Relaxed surfaces of CdHgTe2 (I-42d)

Miller indices refer to the conventional cell with roughly a = 6.5 Å, c = 13.0 Å. A slab's termination, or an adsorbate's site, needn't be the most stable one. Unless it was free, the lattice is the bulk crystal's, which may come from another functional.

A (110) slab (6 Cd, 6 Hg and 12 Te atoms), relaxed in r2SCAN+rVV10:
24
Lattice="7.991 0 0 -2.6753 7.5298 0 0 0 25.9102" pbc="T T F"
Te 0.009 2.812 6.924
Te 2.629 6.597 6.956
Hg 7.677 0.2 7.842
Cd 2.358 3.983 7.853
Hg -1.247 3.698 9.236
Cd 1.408 7.483 9.31
Te 4.089 2.763 9.628
Te -1.242 6.521 9.618
Te 0.048 2.784 11.689
Te 2.734 6.543 11.683
Cd -2.6 7.498 11.937
Hg 2.697 3.72 11.99
Hg 1.36 7.484 13.92
Cd -1.262 3.733 13.973
Te 4.072 2.778 14.227
Te -1.289 6.549 14.221
Te 0.095 2.756 16.292
Te 2.751 6.528 16.282
Cd 2.746 3.718 16.601
Hg -2.584 7.462 16.675
Cd 3.695 0.218 18.057
Hg 6.339 3.965 18.068
Te 3.967 2.832 18.954
Te -1.329 6.577 18.986

A (102) slab (10 Cd, 10 Hg and 20 Te atoms), relaxed in r2SCAN+rVV10:
40
Lattice="6.5175 0 0 0 18.4493 0 0 0 23.6135" pbc="T T F"
Te 1.596 4.618 6.944
Te 1.604 9.221 6.966
Te 1.57 13.816 6.986
Te 1.578 18.445 6.969
Hg 2.879 2.298 7.774
Cd 2.909 6.913 7.784
Cd 2.898 11.53 7.804
Hg 2.856 16.132 7.789
Cd 0.133 0.01 9.379
Hg 0.21 4.634 9.366
Hg 0.233 9.214 9.4
Cd 0.146 13.824 9.404
Te 5.033 2.331 9.515
Te 5.034 6.927 9.547
Te 5.027 16.139 9.516
Te 5.036 11.507 9.551
Te 1.707 0.021 11.768
Cd 3.372 2.319 11.789
Te 1.71 4.616 11.807
Cd 3.372 6.913 11.824
Te 1.707 9.211 11.846
Hg 3.343 11.531 11.822
Te 1.692 13.841 11.807
Hg 3.343 16.15 11.791
Te 5.034 2.305 14.066
Te 5.033 6.901 14.099
Te 5.027 11.542 14.098
Te 5.036 16.174 14.063
Hg 0.233 0.018 14.214
Hg 0.21 4.599 14.247
Cd 0.133 9.223 14.235
Cd 0.146 13.858 14.21
Cd 2.909 2.319 15.83
Hg 2.879 6.934 15.839
Hg 2.856 11.55 15.825
Cd 2.898 16.151 15.809
Te 1.604 0.011 16.647
Te 1.578 9.236 16.645
Te 1.57 13.865 16.627
Te 1.596 4.614 16.669

A (100) slab (8 Cd, 8 Hg and 16 Te atoms), relaxed in r2SCAN+rVV10:
32
Lattice="6.5175 0 0 0 13.0563 0 0 0 27.4149" pbc="T T F"
Hg 3.272 9.79 8.617
Te 1.388 1.378 8.73
Cd 3.25 3.257 8.717
Te 5.11 5.136 8.74
Te 1.398 7.939 8.745
Te 5.129 11.656 8.735
Hg 6.514 3.255 10.404
Cd 3.263 6.541 10.428
Cd 0.011 9.805 10.435
Hg 3.258 13.052 10.424
Te 4.844 1.678 12.087
Te 1.689 4.84 12.066
Te 4.824 8.238 12.076
Te 1.684 11.375 12.095
Hg 6.499 6.53 13.528
Cd 0.005 13.054 13.593
Cd 3.264 3.267 13.821
Hg 3.241 9.791 13.887
Te 1.585 1.586 15.328
Te 4.942 4.945 15.32
Te 1.565 8.083 15.338
Te 4.947 11.48 15.349
Hg 3.255 0.009 17.01
Hg 0 3.269 16.991
Cd 3.27 6.516 16.98
Cd 0.005 9.779 16.987
Cd 6.509 0.007 18.698
Te 4.647 1.886 18.685
Te 1.87 4.664 18.68
Te 4.656 8.381 18.67
Te 1.851 11.184 18.675
Hg 0.013 6.531 18.798

A (101) slab (12 Cd, 12 Hg and 24 Te atoms), relaxed in r2SCAN+rVV10 with the first 26 atoms held:
48
Lattice="7.991 0 0 -2.6753 11.9018 0 0 0 31.8739" pbc="T T F"
Te 0.007 5.35 11.558
Te 2.665 11.301 11.558
Hg 5.333 4.756 12.292
Hg 0 10.707 12.292
Te 1.345 1.191 13.021
Te 4.002 7.142 13.021
Hg 6.671 0.59 13.75
Hg 1.338 6.541 13.75
Te 5.335 2.971 14.485
Te 0.002 8.922 14.485
Cd 2.675 2.374 15.208
Cd 5.333 8.325 15.208
Te 1.339 4.748 15.937
Te 3.997 10.699 15.937
Cd 6.671 4.159 16.666
Cd 1.338 10.109 16.666
Te 2.682 0.587 17.389
Te 5.34 6.537 17.389
Hg 2.675 5.943 18.124
Hg -2.658 11.894 18.124
Te 6.678 2.378 18.853
Te 1.345 8.329 18.853
Hg 4.013 1.777 19.582
Hg -1.32 7.728 19.582
Te 2.677 4.158 20.316
Te 5.335 10.109 20.316
Te 1.657 11.291 7.117
Hg 2.077 0.425 8.006
Te 0.063 2.156 8.418
Te 2.636 7.987 8.473
Cd 5.716 0.739 9.065
Hg 3.443 5.553 9.173
Cd 0.312 7.641 9.972
Te -1.407 9.766 9.994
Te 4.143 3.19 10.201
Cd 1.324 2.896 10.803
Cd 4.038 8.935 10.824
Cd -0.018 3.558 21.074
Cd 2.709 9.394 21.073
Te 1.053 11.71 21.631
Te -1.201 6.002 21.836
Cd 4.028 5.941 21.969
Hg 5.822 0.928 22.786
Cd -1.654 11.206 22.815
Te 0.147 1.971 23.44
Te 2.897 7.944 23.468
Hg 0.189 8.061 23.649
Te -1.7 9.457 24.885
